Relaxed structures from a DFT study of these cases:
- tris(tert-butoxy)(hydroxy)silane adsorbed on amorphous Si3N4 with 4.3 NH2 and 4.3 NH per nm²
- the reaction Si(OH)(OtBu)3 → C12H27O4Si* + H* (by O-H scission, opening one of the surface's Si-N bonds; Si(OH)(OtBu)3 = tris(tert-butoxy)(hydroxy)silane) on amorphous Si3N4 with 4.3 NH2 and 4.3 NH per nm²
- the reaction NH2* + Si(OH)(OtBu)3 → C12H27O4Si* + NH3 (Si(OH)(OtBu)3 = tris(tert-butoxy)(hydroxy)silane) on amorphous Si3N4 with 4.3 NH2 and 4.3 NH per nm²

They can include metastable forms and reference structures, such as a clean host or a free molecule. Learned potentials proposed many of the starting structures, and made any amorphous part.

A slab (C12H56N46O4Si32), relaxed in r2SCAN+rVV10 with the first 39 atoms held:
150
Lattice="10.7284 0 0 0.5929 10.8538 0 0 0 32.5" pbc="T T F"
H 2.188 4.547 6
H 5.754 2.33 6.18
H 10.494 4.26 6.169
H 3.997 7.335 6.398
H 6.981 8.052 6.418
H 3.483 2.948 6.589
H 6.258 10.457 6.727
H 5.228 4.858 6.786
Si 1.007 4.578 6.898
H 1.956 8.568 7.009
H 10.335 1.802 7.178
N 3.734 6.919 7.282
Si 5.192 1.868 7.478
N 3.711 2.662 7.536
N 8.811 6.255 7.483
H 2.967 10.382 7.474
N 5.474 0.144 7.553
H 8.732 0.884 7.606
H 11.187 8.916 7.608
N 0.959 6.191 7.706
Si 7.428 7.49 7.714
N 8.138 0.096 7.828
Si 4.791 5.75 7.882
Si 2.231 7.385 7.867
N 10.335 8.554 8.019
N 1.193 3.546 8.276
Si 10.277 6.88 8.401
N 3.258 10.443 8.433
Si 10.619 2.415 8.501
N 6.178 6.616 8.522
Si 6.696 0.455 8.708
N 6.376 2.136 8.84
Si 2.89 3.427 8.774
Si 9.291 9.658 8.783
Si 8.696 4.95 8.914
N 7.897 8.588 8.904
N 9.094 3.269 8.985
N 3.942 4.813 9.137
N 2.371 7.853 9.543
Si 2.254 0.796 9.612
N 0.535 1.143 9.562
Si 3.475 9.263 9.636
Si 7.493 3.032 9.845
N 9.801 5.956 9.785
N 7.275 4.749 9.898
N 3.076 2.259 9.992
N 4.975 8.642 9.988
Si 6.625 8.934 10.011
Si 6.408 6.202 10.219
N 7.1 10.536 10.341
N 9.647 10.523 10.303
Si 3.926 5.074 10.824
N 3.394 10.562 10.813
Si 10.518 0.276 10.894
Si 2.007 7.067 11.103
N 4.996 6.273 11.228
N 6.929 7.643 11.154
N 2.316 5.341 11.299
Si 10.058 5.748 11.449
N 7.779 2.461 11.464
Si 8.43 10.308 11.495
Si 3.647 2.435 11.619
N 4.641 3.769 11.596
Si 4.789 7.948 11.626
N 0.956 9.696 11.622
N 0.412 7.056 11.703
N 10.531 4.113 11.844
N 3.076 8.011 12.145
N 4.717 1.243 12.24
N 10.456 1.354 12.272
Si 9.422 2.779 12.28
N 8.971 8.825 12.297
Si 4.323 10.701 12.28
Si 1.46 4.262 12.403
Si 10.637 8.547 12.361
Si 6.432 1.74 12.536
H 5.101 3.995 12.473
N 8.758 6.049 12.511
N 2.213 2.684 12.573
Si 7.898 7.499 12.566
N 5.217 9.286 12.692
Si 2.132 9.347 12.838
N 7.269 0.282 12.87
H 6.179 9.572 12.857
Si 1.246 1.402 13.229
H 8.513 5.307 13.159
N 2.899 10.821 13.334
H 7.61 0.019 13.788
N 6.207 2.837 13.819
N 8.989 3.211 13.906
N 1.479 5.059 13.946
N 0.839 8.721 13.869
N 7.003 7.438 14.015
H 6.92 3.484 14.121
H 2.29 5.647 14.093
H 6.201 8.035 14.146
H 8.551 2.465 14.437
H 9.819 3.483 14.423
H 1 7.858 14.38
H 5.451 2.708 14.471
H 1.366 4.442 14.741
N 0.753 1.843 14.826
H 7.558 7.445 14.864
H 10.474 9.755 14.876
H 10.692 1.292 15.153
H 9.763 6.022 15.323
H 5.155 9.234 15.349
H 4.661 0.798 15.377
O 9.836 10.349 15.358
H 1.503 1.741 15.501
H 8.222 5.619 16.103
O 7.42 10.427 16.193
C 9.274 5.849 16.285
H 0.633 7.653 16.45
C 5.363 9.168 16.418
C 4.818 0.803 16.458
O 8.728 8.146 16.505
Si 8.871 9.77 16.53
H 5.918 8.252 16.626
H 5.397 1.687 16.733
H 9.125 1.697 16.677
H 9.738 4.977 16.75
H 3.843 0.85 16.948
H 4.404 9.123 16.939
C 6.147 10.39 16.878
H 0.435 0.111 17.077
C 9.413 7.068 17.187
C 10.884 7.403 17.399
C 8.994 1.753 17.759
H 0.675 6.541 17.824
H 7.931 1.88 17.969
O 9.416 10.181 18.014
C 0.29 0.31 18.139
H 9.524 2.636 18.12
H 10.995 8.247 18.078
C 9.535 0.502 18.446
H 0.858 1.202 18.414
H 7.654 6.638 18.359
C 6.336 10.359 18.389
C 8.713 6.847 18.522
H 6.309 0.373 18.73
H 6.871 9.46 18.702
H 1.279 10.318 18.704
H 5.36 10.366 18.879
H 9.156 6 19.051
H 8.805 7.737 19.147
C 9.314 0.592 19.95
H 8.254 0.719 20.173
H 9.862 1.438 20.369
H 10.253 10.531 20.434

A slab (C12H56N46O4Si32), relaxed in r2SCAN+rVV10 with the first 39 atoms held:
150
Lattice="10.7284 0 0 0.5929 10.8538 0 0 0 32.5" pbc="T T F"
H 2.188 4.547 6
H 5.754 2.33 6.18
H 10.494 4.26 6.169
H 3.997 7.335 6.398
H 6.981 8.052 6.418
H 3.483 2.948 6.589
H 6.258 10.457 6.727
H 5.228 4.858 6.786
Si 1.007 4.578 6.898
H 1.956 8.568 7.009
H 10.335 1.802 7.178
N 3.734 6.919 7.282
Si 5.192 1.868 7.478
N 3.711 2.662 7.536
N 8.811 6.255 7.483
H 2.967 10.382 7.474
N 5.474 0.144 7.553
H 8.732 0.884 7.606
H 11.187 8.916 7.608
N 0.959 6.191 7.706
Si 7.428 7.49 7.714
N 8.138 0.096 7.828
Si 4.791 5.75 7.882
Si 2.231 7.385 7.867
N 10.335 8.554 8.019
N 1.193 3.546 8.276
Si 10.277 6.88 8.401
N 3.258 10.443 8.433
Si 10.619 2.415 8.501
N 6.178 6.616 8.522
Si 6.696 0.455 8.708
N 6.376 2.136 8.84
Si 2.89 3.427 8.774
Si 9.291 9.658 8.783
Si 8.696 4.95 8.914
N 7.897 8.588 8.904
N 9.094 3.269 8.985
N 3.942 4.813 9.137
N 2.371 7.853 9.543
Si 2.261 0.795 9.616
N 0.539 1.137 9.559
Si 3.484 9.261 9.63
Si 7.496 3.029 9.838
N 9.8 5.962 9.789
N 7.276 4.741 9.897
N 3.071 2.265 10.004
N 4.979 8.625 9.996
Si 6.637 8.917 10.04
Si 6.422 6.201 10.217
N 7.102 10.53 10.345
N 9.645 10.519 10.315
Si 3.916 5.099 10.82
N 3.428 10.561 10.806
Si 10.527 0.263 10.896
Si 1.96 7.072 11.096
N 7.032 7.59 11.103
N 5.01 6.284 11.248
N 2.288 5.345 11.253
N 7.788 2.459 11.459
Si 10.034 5.751 11.452
Si 8.426 10.331 11.511
Si 3.653 2.452 11.627
N 4.63 3.797 11.6
Si 4.698 7.946 11.613
N 0.968 9.68 11.607
N 10.523 4.117 11.83
N 11.11 7.055 11.762
N 3.031 7.995 12.13
N 4.74 1.27 12.243
N 10.486 1.359 12.265
Si 9.434 2.771 12.275
Si 4.376 10.707 12.261
Si 1.459 4.266 12.379
Si 10.639 8.58 12.431
N 8.959 8.857 12.373
Si 6.451 1.768 12.539
H 5.091 4.027 12.475
N 8.742 6.037 12.538
N 2.229 2.71 12.602
Si 7.908 7.51 12.553
N 5.258 9.279 12.584
Si 2.143 9.363 12.845
N 7.384 0.383 12.898
Si 1.269 1.399 13.229
H 8.542 5.305 13.211
N 2.945 10.835 13.315
H 5.799 9.143 13.432
H 7.848 10.662 13.719
N 6.198 2.852 13.837
N 9.009 3.194 13.911
N 1.581 5.027 13.936
N 0.859 8.818 13.877
N 7.007 7.645 14.029
H 0.974 5.824 14.094
H 6.913 3.465 14.194
H 6.198 7.054 14.189
H 3.069 6.432 14.333
H 8.563 2.433 14.413
H 5.386 2.757 14.424
H 9.86 3.409 14.425
H 1.505 4.399 14.728
H 0.962 8.174 14.653
N 0.772 1.811 14.838
H 7.565 7.663 14.872
O 3.513 6.972 15.018
H 10.723 1.247 15.163
H 1.524 1.701 15.507
H 5.182 4.943 15.457
H 4.836 8.974 15.52
H 3.555 3.008 15.72
H 9.951 5.459 15.773
H 9.64 7.939 15.867
H 2.466 9.663 16.048
O 1.273 7.051 16.353
C 5.368 4.909 16.531
Si 2.867 6.727 16.491
C 5.134 9.272 16.524
H 5.44 10.321 16.501
H 6.222 4.255 16.719
C 3.785 2.985 16.79
C 10.28 5.438 16.815
H 5.992 8.667 16.829
H 0.295 4.647 16.934
H 5.624 5.916 16.869
C 9.873 7.904 16.934
H 4.606 2.286 16.963
O 2.978 5.191 17.016
H 2.434 0.107 17.104
C 2.773 9.899 17.069
C 10.87 6.787 17.211
H 10.292 8.872 17.213
H 2.901 2.625 17.322
C 4.142 4.385 17.276
H 9.415 5.202 17.44
H 8.95 7.743 17.496
C 3.981 9.077 17.501
O 3.645 7.673 17.559
H 1.93 9.724 17.741
C 0.567 6.79 18.674
C 4.385 4.401 18.779
H 1.285 5.991 18.868
H 1.03 7.742 18.937
C 4.401 9.446 18.917
H 5.241 3.776 19.041
H 4.692 10.497 18.969
H 4.58 5.423 19.111
H 5.247 8.832 19.23
H 3.505 4.028 19.306
H 10.426 6.638 19.315
H 3.577 9.277 19.612

A slab (C12H56N46O4Si32), relaxed in r2SCAN+rVV10 with the first 39 atoms held:
150
Lattice="10.7284 0 0 0.5929 10.8538 0 0 0 32.5" pbc="T T F"
H 2.188 4.547 6
H 5.754 2.33 6.18
H 10.494 4.26 6.169
H 3.997 7.335 6.398
H 6.981 8.052 6.418
H 3.483 2.948 6.589
H 6.258 10.457 6.727
H 5.228 4.858 6.786
Si 1.007 4.578 6.898
H 1.956 8.568 7.009
H 10.335 1.802 7.178
N 3.734 6.919 7.282
Si 5.192 1.868 7.478
N 3.711 2.662 7.536
N 8.811 6.255 7.483
H 2.967 10.382 7.474
N 5.474 0.144 7.553
H 8.732 0.884 7.606
H 11.187 8.916 7.608
N 0.959 6.191 7.706
Si 7.428 7.49 7.714
N 8.138 0.096 7.828
Si 4.791 5.75 7.882
Si 2.231 7.385 7.867
N 10.335 8.554 8.019
N 1.193 3.546 8.276
Si 10.277 6.88 8.401
N 3.258 10.443 8.433
Si 10.619 2.415 8.501
N 6.178 6.616 8.522
Si 6.696 0.455 8.708
N 6.376 2.136 8.84
Si 2.89 3.427 8.774
Si 9.291 9.658 8.783
Si 8.696 4.95 8.914
N 7.897 8.588 8.904
N 9.094 3.269 8.985
N 3.942 4.813 9.137
N 2.371 7.853 9.543
Si 2.262 0.796 9.617
N 0.54 1.138 9.558
Si 3.484 9.262 9.63
Si 7.494 3.03 9.839
N 9.807 5.956 9.789
N 7.274 4.743 9.892
N 3.076 2.266 10.004
N 4.976 8.626 9.994
Si 6.634 8.918 10.035
Si 6.421 6.202 10.215
N 7.098 10.53 10.341
N 9.642 10.521 10.312
Si 3.921 5.098 10.82
N 3.42 10.559 10.81
Si 10.521 0.27 10.892
Si 1.963 7.076 11.099
N 7.025 7.593 11.099
N 5.007 6.286 11.24
N 2.297 5.352 11.267
N 7.786 2.464 11.458
Si 10.041 5.748 11.454
Si 8.42 10.333 11.506
Si 3.658 2.449 11.628
N 4.631 3.801 11.622
Si 4.702 7.945 11.615
N 0.96 9.685 11.606
N 11.112 7.058 11.76
N 10.542 4.123 11.856
N 3.029 7.997 12.142
N 4.738 1.264 12.234
N 10.478 1.364 12.256
Si 9.426 2.776 12.274
Si 4.372 10.707 12.267
Si 1.48 4.264 12.383
Si 10.628 8.58 12.415
N 8.953 8.857 12.362
H 5.016 4.084 12.518
N 8.735 6.029 12.519
Si 7.909 7.505 12.543
Si 6.447 1.773 12.554
N 2.228 2.7 12.597
N 5.242 9.277 12.595
Si 2.136 9.372 12.838
N 7.381 0.382 12.889
Si 1.257 1.4 13.221
H 8.55 5.303 13.205
N 2.932 10.839 13.32
H 5.843 9.13 13.4
H 7.886 10.689 13.733
N 6.195 2.766 13.915
N 8.979 3.219 13.889
N 0.841 8.822 13.87
N 1.682 5.013 13.961
H 1.299 5.953 14.004
N 6.99 7.635 14
H 6.759 3.558 14.182
H 6.261 6.948 14.164
H 5.259 2.854 14.277
H 8.396 2.544 14.371
H 9.814 3.349 14.452
H 3.522 5.259 14.531
H 0.933 8.164 14.629
H 1.264 4.457 14.701
N 0.719 1.824 14.814
O 4.476 5.302 14.782
H 7.527 7.726 14.852
H 3.551 8.032 14.976
H 10.629 1.297 15.099
H 1.432 1.698 15.521
H 3.218 3.047 15.551
H 5.547 9.442 15.608
H 8.754 5.386 15.716
C 3.219 8.117 16.013
H 2.618 9.024 16.11
Si 4.947 5.503 16.326
H 2.588 7.253 16.25
H 4.684 2.59 16.444
O 6.355 4.696 16.412
C 3.6 2.711 16.518
H 8.307 2.988 16.477
H 3.176 1.729 16.741
C 8.508 5.706 16.73
H 8.123 6.727 16.701
O 5.289 7.049 16.697
C 5.253 9.417 16.658
H 1.352 4.315 16.789
C 4.421 8.174 16.943
H 4.681 10.319 16.878
C 7.462 4.777 17.335
H 9.419 5.701 17.334
H 6.155 9.413 17.274
O 3.821 4.991 17.392
C 8.006 3.359 17.456
C 3.245 3.693 17.63
C 1.739 3.906 17.723
H 7.239 2.691 17.855
H 1.223 2.965 17.925
H 8.871 3.336 18.122
C 3.988 8.139 18.405
H 1.512 4.609 18.526
H 6.633 6.305 18.628
H 3.453 7.213 18.618
H 3.335 8.986 18.627
C 7.025 5.291 18.703
H 4.855 2.976 18.884
C 3.787 3.183 18.961
H 6.255 4.651 19.134
H 4.861 8.196 19.059
H 3.282 2.259 19.25
H 7.882 5.299 19.38
H 3.629 3.928 19.742

A slab (C12H56N46O4Si32), relaxed in r2SCAN+rVV10 with the first 39 atoms held:
150
Lattice="10.7284 0 0 0.5929 10.8538 0 0 0 32.5" pbc="T T F"
H 2.188 4.547 6
H 5.754 2.33 6.18
H 10.494 4.26 6.169
H 3.997 7.335 6.398
H 6.981 8.052 6.418
H 3.483 2.948 6.589
H 6.258 10.457 6.727
H 5.228 4.858 6.786
Si 1.007 4.578 6.898
H 1.956 8.568 7.009
H 10.335 1.802 7.178
N 3.734 6.919 7.282
Si 5.192 1.868 7.478
N 3.711 2.662 7.536
N 8.811 6.255 7.483
H 2.967 10.382 7.474
N 5.474 0.144 7.553
H 8.732 0.884 7.606
H 11.187 8.916 7.608
N 0.959 6.191 7.706
Si 7.428 7.49 7.714
N 8.138 0.096 7.828
Si 4.791 5.75 7.882
Si 2.231 7.385 7.867
N 10.335 8.554 8.019
N 1.193 3.546 8.276
Si 10.277 6.88 8.401
N 3.258 10.443 8.433
Si 10.619 2.415 8.501
N 6.178 6.616 8.522
Si 6.696 0.455 8.708
N 6.376 2.136 8.84
Si 2.89 3.427 8.774
Si 9.291 9.658 8.783
Si 8.696 4.95 8.914
N 7.897 8.588 8.904
N 9.094 3.269 8.985
N 3.942 4.813 9.137
N 2.371 7.853 9.543
Si 2.26 0.795 9.617
N 0.539 1.14 9.565
Si 3.485 9.262 9.63
Si 7.496 3.028 9.841
N 9.803 5.96 9.788
N 7.274 4.741 9.893
N 3.081 2.261 9.995
N 4.978 8.627 10.001
Si 6.637 8.917 10.039
Si 6.423 6.2 10.216
N 7.1 10.53 10.342
N 9.642 10.519 10.317
Si 3.921 5.1 10.82
N 3.42 10.558 10.81
Si 10.522 0.267 10.901
Si 1.96 7.075 11.098
N 7.036 7.588 11.097
N 5.01 6.287 11.247
N 2.294 5.35 11.262
N 7.787 2.457 11.458
Si 10.033 5.745 11.451
Si 8.419 10.335 11.512
Si 3.661 2.45 11.617
N 4.637 3.799 11.606
Si 4.697 7.946 11.618
N 0.959 9.679 11.611
N 10.525 4.111 11.831
N 11.108 7.053 11.762
N 3.028 7.993 12.144
N 4.735 1.265 12.235
N 10.483 1.354 12.276
Si 9.423 2.767 12.283
Si 4.37 10.706 12.268
Si 1.46 4.254 12.358
Si 10.63 8.576 12.423
N 8.953 8.859 12.375
H 5.029 4.065 12.502
N 8.731 6.025 12.521
Si 7.911 7.505 12.546
Si 6.441 1.772 12.55
N 2.229 2.707 12.569
N 5.252 9.278 12.593
Si 2.138 9.369 12.84
N 7.374 0.384 12.894
Si 1.274 1.415 13.225
H 8.589 5.316 13.235
N 2.93 10.837 13.318
H 5.766 9.125 13.455
H 7.868 10.684 13.733
N 6.214 2.809 13.883
N 8.992 3.215 13.904
N 1.604 5.017 13.93
H 1.237 5.964 13.938
N 0.853 8.811 13.877
N 7.007 7.622 14.024
H 6.841 3.578 14.058
H 6.312 6.902 14.196
H 5.307 2.957 14.3
H 8.437 2.521 14.394
H 9.847 3.322 14.444
H 3.244 5.001 14.512
H 0.959 8.145 14.628
H 1.195 4.491 14.697
N 0.825 1.944 14.808
H 7.589 7.692 14.849
O 4.127 4.935 14.986
H 3.718 7.502 14.969
H 0.216 1.315 15.318
H 1.622 2.178 15.392
H 7.158 4.979 15.571
H 3.442 9.105 15.679
C 3.918 8.133 15.838
H 4.996 8.293 15.901
H 1.673 6.561 16.199
H 7.33 2.579 16.402
Si 4.039 4.805 16.6
C 7.187 5.323 16.606
H 6.609 6.246 16.692
O 2.652 3.993 16.914
H 8.228 5.539 16.858
H 1.371 8.174 16.882
C 1.903 7.232 17.03
C 3.404 7.488 17.119
H 0.307 2.952 17.205
O 5.274 3.927 17.181
H 2.322 1.386 17.299
C 7.414 2.964 17.42
O 4.106 6.251 17.357
C 6.627 4.261 17.544
H 8.466 3.127 17.658
H 1.534 6.769 17.947
H 3.794 1.921 18.122
H 7.011 2.214 18.104
C 0.684 3.436 18.107
C 2.205 3.38 18.144
H 0.344 4.474 18.103
C 2.704 1.939 18.159
H 3.23 9.342 18.218
C 3.717 8.371 18.32
H 4.794 8.529 18.397
H 0.257 2.935 18.978
C 6.632 4.766 18.982
H 2.373 1.429 19.067
H 6.016 5.663 19.069
H 3.37 7.896 19.24
H 7.65 5.004 19.298
C 2.727 4.13 19.367
H 3.816 4.107 19.404
H 2.405 5.171 19.352
H 6.236 4 19.651
H 2.341 3.661 20.274

A slab (C12H56N46O4Si32), relaxed in r2SCAN+rVV10 with the first 39 atoms held:
150
Lattice="10.7284 0 0 0.5929 10.8538 0 0 0 32.5" pbc="T T F"
H 2.188 4.547 6
H 5.754 2.33 6.18
H 10.494 4.26 6.169
H 3.997 7.335 6.398
H 6.981 8.052 6.418
H 3.483 2.948 6.589
H 6.258 10.457 6.727
H 5.228 4.858 6.786
Si 1.007 4.578 6.898
H 1.956 8.568 7.009
H 10.335 1.802 7.178
N 3.734 6.919 7.282
Si 5.192 1.868 7.478
N 3.711 2.662 7.536
N 8.811 6.255 7.483
H 2.967 10.382 7.474
N 5.474 0.144 7.553
H 8.732 0.884 7.606
H 11.187 8.916 7.608
N 0.959 6.191 7.706
Si 7.428 7.49 7.714
N 8.138 0.096 7.828
Si 4.791 5.75 7.882
Si 2.231 7.385 7.867
N 10.335 8.554 8.019
N 1.193 3.546 8.276
Si 10.277 6.88 8.401
N 3.258 10.443 8.433
Si 10.619 2.415 8.501
N 6.178 6.616 8.522
Si 6.696 0.455 8.708
N 6.376 2.136 8.84
Si 2.89 3.427 8.774
Si 9.291 9.658 8.783
Si 8.696 4.95 8.914
N 7.897 8.588 8.904
N 9.094 3.269 8.985
N 3.942 4.813 9.137
N 2.371 7.853 9.543
Si 2.262 0.793 9.618
N 0.54 1.14 9.563
Si 3.486 9.26 9.629
Si 7.493 3.032 9.84
N 9.802 5.96 9.788
N 7.274 4.744 9.89
N 3.08 2.259 9.995
N 4.978 8.622 9.995
Si 6.635 8.919 10.038
Si 6.423 6.202 10.217
N 7.101 10.532 10.347
N 9.644 10.518 10.309
Si 3.923 5.089 10.823
N 3.424 10.556 10.812
Si 10.518 0.273 10.892
Si 1.975 7.055 11.092
N 7.022 7.597 11.107
N 5.011 6.279 11.248
N 2.296 5.335 11.26
Si 10.04 5.736 11.449
N 7.782 2.473 11.462
Si 8.425 10.325 11.508
Si 3.656 2.441 11.621
N 4.635 3.786 11.6
Si 4.712 7.942 11.618
N 0.963 9.686 11.605
N 10.533 4.109 11.833
N 0.395 7.04 11.753
N 3.033 7.987 12.138
N 4.743 1.263 12.241
N 10.467 1.351 12.27
Si 9.428 2.776 12.275
N 8.976 8.85 12.347
Si 4.379 10.702 12.272
Si 1.474 4.254 12.392
Si 10.641 8.559 12.38
Si 6.453 1.761 12.549
H 5.085 4.016 12.48
N 8.731 6.026 12.512
Si 7.918 7.512 12.548
N 2.22 2.682 12.575
N 5.238 9.271 12.606
Si 2.152 9.366 12.817
N 7.361 0.355 12.885
Si 1.259 1.397 13.225
H 8.573 5.319 13.221
N 2.932 10.829 13.319
H 5.873 9.153 13.391
H 8.156 10.808 13.79
N 6.197 2.839 13.85
N 9.004 3.209 13.908
N 1.641 4.964 13.949
N 0.851 8.796 13.868
N 7.043 7.687 14.021
H 1.343 5.92 14.073
H 6.909 3.452 14.212
H 6.331 6.998 14.231
H 8.569 2.455 14.431
H 5.378 2.746 14.428
H 9.852 3.447 14.417
H 0.989 8.057 14.548
H 1.395 4.395 14.747
N 0.754 1.817 14.827
H 7.64 7.801 14.838
H 10.453 9.795 14.83
H 10.675 1.292 15.148
H 1.49 1.707 15.515
O 9.803 10.193 15.474
H 7.886 5.571 15.575
H 7.124 10.155 15.577
H 10.329 5.737 15.697
H 2.066 10.187 16.038
H 7.899 1.365 16.191
H 5.108 0.024 16.327
O 8.966 7.855 16.398
C 6.588 10.27 16.52
C 7.791 5.788 16.64
C 10.279 5.879 16.779
H 6.86 6.332 16.813
H 2.749 8.732 16.776
H 6.263 9.28 16.848
Si 9.603 9.305 16.825
H 6.492 2.115 16.962
C 2.433 9.76 16.973
C 7.343 1.451 17.125
H 0.413 6.462 17.105
C 8.984 6.599 17.13
H 7.743 4.838 17.177
H 10.315 4.895 17.255
H 3.31 10.328 17.294
H 10.627 0.818 17.427
C 6.876 0.072 17.58
O 10.992 8.959 17.594
O 8.633 10.119 17.844
H 7.994 1.893 17.882
C 1.357 9.781 18.05
C 0.297 0.351 18.33
C 8.861 6.847 18.629
H 1.135 0.954 18.686
H 5.248 0.801 18.804
H 7.95 7.407 18.847
C 6.132 0.168 18.904
H 9.715 7.409 19.006
H 10.242 0.356 19.089
H 2.159 8.096 19.129
H 8.814 5.892 19.157
H 6.409 10.029 19.232
C 1.862 9.127 19.329
H 6.783 0.593 19.67
H 2.725 9.667 19.723
H 1.077 9.122 20.087

A slab (C12H56N46O4Si32), relaxed in r2SCAN+rVV10 with the first 39 atoms held:
150
Lattice="10.7284 0 0 0.5929 10.8538 0 0 0 32.5" pbc="T T F"
H 2.188 4.547 6
H 5.754 2.33 6.18
H 10.494 4.26 6.169
H 3.997 7.335 6.398
H 6.981 8.052 6.418
H 3.483 2.948 6.589
H 6.258 10.457 6.727
H 5.228 4.858 6.786
Si 1.007 4.578 6.898
H 1.956 8.568 7.009
H 10.335 1.802 7.178
N 3.734 6.919 7.282
Si 5.192 1.868 7.478
N 3.711 2.662 7.536
N 8.811 6.255 7.483
H 2.967 10.382 7.474
N 5.474 0.144 7.553
H 8.732 0.884 7.606
H 11.187 8.916 7.608
N 0.959 6.191 7.706
Si 7.428 7.49 7.714
N 8.138 0.096 7.828
Si 4.791 5.75 7.882
Si 2.231 7.385 7.867
N 10.335 8.554 8.019
N 1.193 3.546 8.276
Si 10.277 6.88 8.401
N 3.258 10.443 8.433
Si 10.619 2.415 8.501
N 6.178 6.616 8.522
Si 6.696 0.455 8.708
N 6.376 2.136 8.84
Si 2.89 3.427 8.774
Si 9.291 9.658 8.783
Si 8.696 4.95 8.914
N 7.897 8.588 8.904
N 9.094 3.269 8.985
N 3.942 4.813 9.137
N 2.371 7.853 9.543
Si 2.259 0.795 9.616
N 0.537 1.137 9.563
Si 3.483 9.261 9.63
Si 7.499 3.028 9.836
N 9.801 5.962 9.787
N 7.275 4.74 9.895
N 3.075 2.26 9.997
N 4.977 8.627 10.001
Si 6.636 8.915 10.036
Si 6.422 6.198 10.215
N 7.099 10.529 10.339
N 9.645 10.518 10.316
Si 3.918 5.097 10.825
N 3.421 10.558 10.81
Si 10.523 0.267 10.901
Si 1.962 7.069 11.102
N 7.036 7.588 11.095
N 5.011 6.285 11.249
N 2.291 5.347 11.267
Si 10.039 5.743 11.448
N 7.794 2.454 11.453
Si 8.42 10.338 11.505
Si 3.65 2.449 11.623
N 4.628 3.792 11.597
Si 4.698 7.945 11.616
N 0.961 9.683 11.619
N 10.528 4.109 11.814
N 11.108 7.056 11.759
N 3.032 7.994 12.144
N 4.738 1.268 12.241
N 10.478 1.354 12.275
Si 9.436 2.773 12.275
Si 4.375 10.706 12.264
Si 1.462 4.26 12.388
Si 10.633 8.575 12.427
N 8.954 8.863 12.377
Si 6.449 1.781 12.528
H 5.084 3.999 12.483
N 8.741 6.032 12.525
Si 7.914 7.508 12.54
N 2.22 2.696 12.582
N 5.263 9.278 12.589
Si 2.142 9.366 12.843
N 7.371 0.386 12.892
Si 1.267 1.398 13.233
H 8.542 5.303 13.202
N 2.943 10.831 13.322
H 5.747 9.121 13.467
H 7.765 10.629 13.671
N 6.21 2.92 13.783
N 9.029 3.228 13.902
N 0.858 8.806 13.881
N 1.57 4.977 13.954
N 7.006 7.618 14.023
H 6.999 3.464 14.106
H 1.175 5.9 14.066
H 6.313 6.89 14.162
H 9.866 3.55 14.377
H 8.615 2.518 14.497
H 5.584 2.694 14.542
H 0.968 8.127 14.621
H 1.325 4.372 14.727
N 0.789 1.83 14.84
H 7.608 7.615 14.839
H 5.01 4.984 14.947
H 8.772 0.136 15.038
H 10.659 1.395 15.152
H 6.176 0.536 15.403
H 1.509 1.631 15.525
H 3.436 3.145 15.526
H 9.689 5.648 15.481
C 4.958 5.36 15.971
H 4.158 6.102 16.013
H 9.214 9.529 16.011
C 9.374 10.608 16.06
H 5.907 5.834 16.228
H 6.749 9.888 16.347
C 6.315 0.114 16.399
H 8.891 6.905 16.443
C 9.628 6.099 16.473
H 10.365 10.774 16.488
C 3.383 3.5 16.558
H 2.534 4.181 16.629
H 10.478 3.496 16.694
H 10.597 6.535 16.728
O 7.969 1.848 16.813
O 5.71 3.22 16.822
C 7.715 0.42 16.918
C 4.67 4.216 16.936
H 5.554 0.547 17.05
O 7.982 4.494 17.027
H 3.215 2.651 17.224
Si 7.206 3.128 17.446
C 9.216 5.062 17.511
C 10.283 3.984 17.651
H 0.485 4.427 18.013
H 9.97 3.222 18.368
C 4.593 4.736 18.369
H 8.375 9.737 18.421
C 8.456 10.825 18.367
H 3.771 5.448 18.468
H 5.514 5.26 18.639
H 8.84 0.265 18.756
H 8.128 6.451 18.755
C 8.951 5.739 18.852
H 7.095 0.412 19.001
O 7.189 2.914 19.076
H 4.417 3.915 19.067
H 9.836 6.283 19.187
H 6.651 3.529 19.577
H 8.695 5 19.612
